Relaxed structures: Ga2SeTe2

In Ga2SeTe2, one Te atom in 14 was replaced by Sb or Bi. All runs used one cell of 35 atoms, in which the atoms and the lattice relaxed.

Ga2SeTe2 (Cm), relaxed in SOGGA (VASP):
{"group": "Cm", "cell": {"a": 7.042, "b": 12.05, "c": 4.082, "beta": 125.39}, "sites": [["Ga", "4b", 0.0013, 0.1538, 0.0013], ["Se", "2a", 0.2549, 0, 0.2542], ["Te", "4b", 0.2051, 0.3495, 0.2054]]}

Sb substituting for Te in Ga2SeTe2 (Cm), 1 in 14, relaxed in r2SCAN (our DFT code):
35
Lattice="-8.2858 -0.0178 -5.9783 -2.0757 6.1078 8.9921 2.0704 6.0418 -8.9475" pbc="T T T"
Se -2.163 6.045 -10.396
Se -6.243 6.081 -10.355
Ga -6.231 4.181 -8.947
Ga -6.22 7.96 -8.92
Te -4.139 4.17 -7.281
Te -4.156 7.949 -7.254
Sb -0.004 7.835 -7.198
Ga -4.142 1.879 -5.962
Ga -8.277 10.246 -5.974
Ga -4.136 10.241 -5.939
Se -6.218 6.065 -4.369
Se -2.08 6.086 -4.374
Te -6.201 1.884 -4.294
Te -2.061 1.902 -4.282
Te -6.222 10.247 -4.266
Te -2.081 10.274 -4.232
Ga -6.206 4.167 -2.963
Ga -6.209 7.952 -2.96
Ga -2.068 4.196 -2.949
Ga -2.087 7.968 -2.948
Te -8.279 4.21 -1.278
Te -4.139 4.157 -1.275
Te 0.001 4.159 -1.273
Te -4.151 7.94 -1.254
Te -0.017 7.943 -1.262
Te -8.286 7.992 -1.277
Ga -4.167 10.271 0
Ga -4.083 1.834 0.053
Ga -0.064 1.83 0.056
Se -6.194 6.103 1.613
Se -2.08 6.077 1.628
Te -2.078 10.316 1.684
Ga -2.073 4.127 3.017
Ga -2.074 7.979 3.03
Se -1.981 6.106 7.548

Sb substituting for Te in Ga2SeTe2 (Cm), 1 in 14, relaxed in PBEsol (our DFT code):
35
Lattice="-8.2084 -0.02 -5.8049 -2.0569 6.0418 8.7345 2.0535 5.9738 -8.6889" pbc="T T T"
Se -6.187 6.017 -10.155
Se -2.159 5.984 -10.189
Ga -6.176 4.145 -8.694
Ga -6.157 7.865 -8.668
Te 0 4.216 -7.052
Te -4.097 4.186 -7.019
Te -4.112 7.808 -6.99
Sb -0.002 7.655 -6.895
Ga -4.103 1.852 -5.797
Ga -8.196 10.136 -5.81
Ga -4.094 10.142 -5.771
Se -6.152 5.996 -4.337
Se -2.057 6.023 -4.346
Te -6.146 1.806 -4.121
Te -2.04 1.821 -4.106
Te -6.164 10.193 -4.086
Te -2.059 10.227 -4.052
Ga -6.145 4.128 -2.882
Ga -2.048 4.162 -2.87
Ga -6.145 7.853 -2.881
Ga -2.067 7.874 -2.868
Te -8.202 4.226 -1.19
Te -4.1 4.166 -1.179
Te 0 4.167 -1.178
Te -8.208 7.846 -1.189
Te -4.11 7.789 -1.159
Te -0.013 7.791 -1.172
Ga -4.128 10.168 -0.011
Ga -4.025 1.8 0.057
Ga -0.086 1.795 0.057
Se -6.136 6.041 1.472
Se -2.062 6.001 1.484
Ga -2.058 4.083 2.924
Ga -2.055 7.877 2.93
Se -1.953 6.042 7.238

Sb substituting for Te in Ga2SeTe2 (Cm), 1 in 14, relaxed in SOGGA (VASP):
35
Lattice="-8.1581 -0.0194 -5.7339 -2.0452 6.0143 8.6284 2.0415 5.9476 -8.584" pbc="T T T"
Se -6.153 5.992 -10.065
Se -2.15 5.957 -10.098
Ga -6.136 4.135 -8.591
Ga -6.12 7.827 -8.568
Te -4.069 4.186 -6.915
Te 0.001 4.213 -6.948
Te -4.086 7.761 -6.888
Sb -0.002 7.6 -6.783
Ga -4.077 1.841 -5.73
Ga -8.147 10.096 -5.744
Ga -4.068 10.105 -5.705
Se -6.112 5.968 -4.317
Se -2.042 5.997 -4.327
Te -6.11 1.783 -4.055
Te -2.027 1.8 -4.036
Te -6.127 10.163 -4.019
Te -2.046 10.201 -3.983
Ga -6.106 7.813 -2.852
Ga -6.108 4.115 -2.85
Ga -2.034 4.151 -2.836
Ga -2.054 7.835 -2.839
Te -8.152 4.226 -1.157
Te -8.157 7.798 -1.158
Te -4.075 4.159 -1.143
Te 0.001 4.163 -1.141
Te -4.083 7.737 -1.126
Te -0.013 7.74 -1.141
Ga -4.101 10.126 -0.016
Ga -3.997 1.782 0.054
Ga -0.091 1.78 0.054
Se -6.1 6.016 1.423
Se -2.051 5.971 1.435
Ga -2.047 4.069 2.886
Ga -2.044 7.836 2.888
Se -1.943 6.015 7.118

Sb substituting for Te in Ga2SeTe2 (Cm), 1 in 14, relaxed in HSE06 (our DFT code):
35
Lattice="-8.3201 -0.0309 -6.0061 -2.0797 6.0888 9.041 2.0853 6.0097 -8.9845" pbc="T T T"
Se -2.189 6.002 -10.445
Se -6.266 6.054 -10.389
Ga -6.255 4.15 -8.987
Ga -6.243 7.915 -8.933
Te -4.158 4.142 -7.325
Te 0 4.227 -7.348
Sb 0.006 7.803 -7.289
Te -4.171 7.898 -7.276
Ga -4.154 1.862 -5.986
Ga -8.298 10.192 -5.987
Ga -4.145 10.186 -5.952
Se -6.232 6.032 -4.366
Se -2.082 6.058 -4.373
Te -6.217 1.862 -4.318
Te -2.066 1.89 -4.316
Te -6.237 10.193 -4.283
Te -2.085 10.216 -4.247
Ga -6.233 4.134 -2.965
Ga -2.074 4.164 -2.957
Ga -6.224 7.914 -2.952
Ga -2.087 7.928 -2.937
Te -4.155 4.13 -1.283
Te 0.004 4.14 -1.286
Te -8.31 4.182 -1.279
Te -0.013 7.907 -1.253
Te -8.314 7.955 -1.284
Te -4.158 7.898 -1.249
Ga -4.142 1.811 0.043
Ga -0.022 1.815 0.038
Ga -4.181 10.223 0.014
Se -6.203 6.073 1.634
Se -2.075 6.045 1.654
Ga -2.079 4.103 3.067
Ga -2.073 7.955 3.059
Se -1.969 6.079 7.582

Bi substituting for Te in Ga2SeTe2 (Cm), 1 in 14, relaxed in r2SCAN (our DFT code):
35
Lattice="-8.3169 -0.0308 -5.9865 -2.0826 6.1165 9.0168 2.081 6.0206 -8.9502" pbc="T T T"
Se -2.209 6.015 -10.426
Se -6.253 6.071 -10.354
Ga -6.258 4.166 -8.951
Ga -6.244 7.941 -8.904
Te -4.152 4.156 -7.296
Te -4.177 7.932 -7.248
Bi 0 7.722 -7.103
Ga -4.146 1.87 -5.967
Ga -8.293 10.215 -5.989
Ga -4.151 10.226 -5.937
Se -6.244 6.053 -4.366
Se -2.106 6.081 -4.363
Te -6.208 1.876 -4.308
Te -2.061 1.903 -4.289
Te -6.248 10.227 -4.268
Te -2.108 10.27 -4.202
Ga -6.219 4.153 -2.966
Ga -6.228 7.937 -2.957
Ga -2.072 4.187 -2.941
Ga -2.102 7.958 -2.929
Te -4.152 4.138 -1.271
Te 0.003 4.142 -1.269
Te -8.286 4.214 -1.258
Te -0.023 7.922 -1.253
Te -8.309 7.992 -1.27
Te -4.173 7.917 -1.243
Ga -4.113 1.805 0.045
Ga -0.048 1.802 0.044
Ga -4.202 10.255 -0.007
Se -6.197 6.11 1.626
Se -2.082 6.087 1.655
Te -2.087 10.309 1.663
Ga -2.081 4.178 3.09
Ga -2.075 7.987 3.063
Se -1.955 6.103 7.544

Bi substituting for Te in Ga2SeTe2 (Cm), 1 in 14, relaxed in PBEsol (our DFT code):
35
Lattice="-8.2278 -0.0278 -5.8142 -2.0639 6.063 8.7594 2.0594 5.9693 -8.6963" pbc="T T T"
Se -6.161 6.022 -10.153
Se -2.191 5.976 -10.214
Ga -6.193 4.141 -8.698
Ga -6.17 7.876 -8.667
Te -0.001 4.178 -7.112
Te -4.103 4.184 -7.034
Te -4.127 7.822 -6.992
Bi -0.002 7.573 -6.775
Ga -4.103 1.854 -5.803
Ga -8.203 10.129 -5.835
Ga -4.102 10.157 -5.771
Se -6.18 6.001 -4.34
Se -2.095 6.032 -4.335
Te -6.149 1.811 -4.138
Te -2.039 1.828 -4.109
Te -6.186 10.199 -4.095
Te -2.082 10.255 -4.027
Ga -6.154 4.13 -2.887
Ga -2.051 4.164 -2.861
Ga -6.163 7.86 -2.888
Ga -2.083 7.891 -2.86
Te -8.201 4.247 -1.176
Te -4.109 4.154 -1.179
Te 0.001 4.157 -1.175
Te -4.132 7.791 -1.158
Te -0.018 7.79 -1.179
Te -8.221 7.867 -1.182
Ga -4.162 10.173 -0.023
Ga -4.032 1.783 0.058
Ga -0.092 1.774 0.055
Se -2.071 6.034 1.506
Se -6.142 6.066 1.488
Ga -2.064 4.145 2.972
Ga -2.058 7.899 2.961
Se -1.937 6.055 7.241

Bi substituting for Te in Ga2SeTe2 (Cm), 1 in 14, relaxed in SOGGA (VASP):
35
Lattice="-8.1758 -0.0253 -5.7421 -2.0507 6.0332 8.6482 2.0452 5.9444 -8.5892" pbc="T T T"
Se -2.182 5.95 -10.121
Se -6.121 5.994 -10.06
Ga -6.152 4.131 -8.589
Ga -6.133 7.838 -8.568
Te 0 4.177 -7.007
Te -4.073 4.186 -6.924
Te -4.103 7.776 -6.89
Bi -0.006 7.536 -6.67
Ga -8.152 10.086 -5.771
Ga -4.074 1.844 -5.733
Ga -4.075 10.121 -5.705
Se -6.139 5.973 -4.321
Se -2.085 6.002 -4.314
Te -6.114 1.789 -4.071
Te -2.025 1.805 -4.034
Te -6.149 10.17 -4.03
Te -2.069 10.229 -3.958
Ga -6.117 4.117 -2.857
Ga -6.122 7.82 -2.86
Ga -2.038 4.152 -2.824
Ga -2.071 7.852 -2.834
Te -0.019 7.735 -1.151
Te -8.167 7.818 -1.151
Te -4.086 4.149 -1.142
Te -8.15 4.246 -1.145
Te 0.001 4.15 -1.136
Te -4.105 7.739 -1.128
Ga -0.097 1.755 0.049
Ga -4.135 10.131 -0.029
Ga -4.007 1.767 0.053
Se -6.102 6.042 1.436
Se -2.059 6.012 1.453
Ga -2.053 4.137 2.928
Ga -2.045 7.861 2.919
Se -1.922 6.021 7.115

Bi substituting for Te in Ga2SeTe2 (Cm), 1 in 14, relaxed in HSE06 (our DFT code):
35
Lattice="-8.3335 -0.0372 -6.0136 -2.0851 6.1153 9.0619 2.0867 6.0077 -8.9863" pbc="T T T"
Se -2.222 5.995 -10.463
Se -6.271 6.066 -10.388
Ga -6.268 4.152 -8.992
Ga -6.26 7.929 -8.929
Te -4.162 4.14 -7.337
Te -4.189 7.914 -7.276
Bi 0.001 7.718 -7.172
Ga -4.153 1.864 -5.989
Ga -8.306 10.196 -6.001
Ga -4.155 10.203 -5.95
Se -6.254 6.044 -4.365
Se -2.098 6.073 -4.364
Te -6.217 1.87 -4.33
Te -2.064 1.9 -4.319
Te -6.255 10.207 -4.286
Te -2.111 10.246 -4.22
Ga -6.238 4.141 -2.97
Ga -2.075 4.171 -2.952
Ga -6.238 7.928 -2.953
Ga -2.101 7.948 -2.928
Te -4.159 4.124 -1.286
Te 0.005 4.132 -1.285
Te -8.303 4.206 -1.261
Te -0.022 7.916 -1.25
Te -8.326 7.985 -1.277
Te -4.177 7.908 -1.246
Ga -4.15 1.799 0.039
Ga -0.024 1.8 0.036
Ga -4.206 10.237 0.007
Se -6.204 6.102 1.649
Se -2.082 6.079 1.678
Te -2.088 10.315 1.675
Ga -2.081 4.167 3.117
Ga -2.076 7.987 3.083
Se -1.947 6.097 7.586
